Relaxed surfaces of CaMnO3 (Pnma)

Miller indices refer to the conventional cell with roughly a = 5.3 Å, b = 7.5 Å, c = 5.3 Å. A slab's termination, or an adsorbate's site, needn't be the most stable one. Unless it was free, the lattice is the bulk crystal's, which may come from another functional.

A (100) slab with H added as an adsorbate (8 Ca, 1 H, 8 Mn and 24 O atoms, net moment 1 μB), relaxed in r2SCAN with the first 28 atoms held:
41
Lattice="5.2401 0 0 0 7.4196 0 0 0 25.1657" pbc="T T F"
O 4.193 3.824 6.396
O 4.193 7.305 6.396
Ca 5.169 1.855 7.199
O 2.325 5.565 7.226
O 2.765 1.855 7.37
Mn 2.823 3.774 7.424
Mn 2.823 7.356 7.424
Ca 0.031 5.565 7.515
O 1.038 0.204 8.443
O 1.038 3.505 8.443
O 3.653 3.961 8.982
O 3.653 7.168 8.982
Ca 2.531 1.855 9.769
O 0.336 5.565 9.944
O 4.873 1.855 10.011
Mn 0.041 3.716 9.986
Mn 0.041 7.414 9.986
Ca 2.627 5.565 10.301
O 1.507 0.256 11.099
O 1.507 3.454 11.099
O 4.127 3.966 11.567
O 4.127 7.163 11.567
Ca 0.007 1.855 12.364
Mn 2.661 0.006 12.679
O 2.956 1.855 12.722
Mn 2.661 3.704 12.679
O 2.253 5.565 12.655
Ca 5.151 5.565 12.896
O 1.154 0.266 13.725
O 1.017 3.457 13.717
O 3.642 3.913 14.224
O 3.677 7.207 14.261
Ca 2.571 1.861 15.085
Mn 5.237 0.035 15.298
Mn 0.148 3.631 15.273
O 0.111 5.536 15.355
Ca 2.464 5.538 15.369
O 4.858 1.872 15.537
O 1.543 3.573 16.291
O 1.596 0.121 16.446
H 1.37 0.424 17.329

A (100) slab (8 Ca, 8 Mn and 24 O atoms), relaxed in HSE06+D4 with the first 28 atoms held:
40
Lattice="5.2401 0 0 0 7.4196 0 0 0 25.1657" pbc="T T F"
O 4.193 3.824 6.396
O 4.193 7.305 6.396
Ca 5.169 1.855 7.199
O 2.325 5.565 7.226
O 2.765 1.855 7.37
Mn 2.823 3.774 7.424
Mn 2.823 7.356 7.424
Ca 0.031 5.565 7.515
O 1.038 0.204 8.443
O 1.038 3.505 8.443
O 3.653 3.961 8.982
O 3.653 7.168 8.982
Ca 2.531 1.855 9.769
O 0.336 5.565 9.944
O 4.873 1.855 10.011
Mn 0.041 3.716 9.986
Mn 0.041 7.414 9.986
Ca 2.627 5.565 10.301
O 1.507 0.256 11.099
O 1.507 3.454 11.099
O 4.127 3.966 11.567
O 4.127 7.163 11.567
Ca 0.007 1.855 12.364
Mn 2.661 0.006 12.679
O 2.956 1.855 12.722
Mn 2.661 3.704 12.679
O 2.253 5.565 12.655
Ca 5.151 5.565 12.896
O 1.035 0.249 13.67
O 1.035 3.46 13.67
O 3.655 3.91 14.207
O 3.655 7.219 14.207
Ca 2.661 1.855 15.142
Mn 0.205 0.065 15.216
Mn 0.205 3.645 15.216
O 0.149 5.565 15.267
O 4.952 1.855 15.411
Ca 2.54 5.565 15.43
O 1.564 0.112 16.235
O 1.564 3.598 16.235

A (100) slab with H added as an adsorbate (8 Ca, 1 H, 8 Mn and 24 O atoms, net moment 1 μB), relaxed in HSE06+D4 with the first 28 atoms held:
41
Lattice="5.2401 0 0 0 7.4196 0 0 0 25.1657" pbc="T T F"
O 4.193 3.824 6.396
O 4.193 7.305 6.396
Ca 5.169 1.855 7.199
O 2.325 5.565 7.226
O 2.765 1.855 7.37
Mn 2.823 3.774 7.424
Mn 2.823 7.356 7.424
Ca 0.031 5.565 7.515
O 1.038 0.204 8.443
O 1.038 3.505 8.443
O 3.653 3.961 8.982
O 3.653 7.168 8.982
Ca 2.531 1.855 9.769
O 0.336 5.565 9.944
O 4.873 1.855 10.011
Mn 0.041 3.716 9.986
Mn 0.041 7.414 9.986
Ca 2.627 5.565 10.301
O 1.507 0.256 11.099
O 1.507 3.454 11.099
O 4.127 3.966 11.567
O 4.127 7.163 11.567
Ca 0.007 1.855 12.364
Mn 2.661 0.006 12.679
O 2.956 1.855 12.722
Mn 2.661 3.704 12.679
O 2.253 5.565 12.655
Ca 5.151 5.565 12.896
O 1.166 0.266 13.703
O 1.019 3.458 13.706
O 3.636 3.909 14.207
O 3.669 7.209 14.248
Ca 2.572 1.86 15.07
Mn 0.144 3.628 15.249
Mn 5.232 0.036 15.282
O 0.106 5.531 15.329
Ca 2.453 5.535 15.333
O 4.851 1.876 15.514
O 1.528 3.572 16.259
O 1.586 0.114 16.423
H 1.374 0.404 17.311
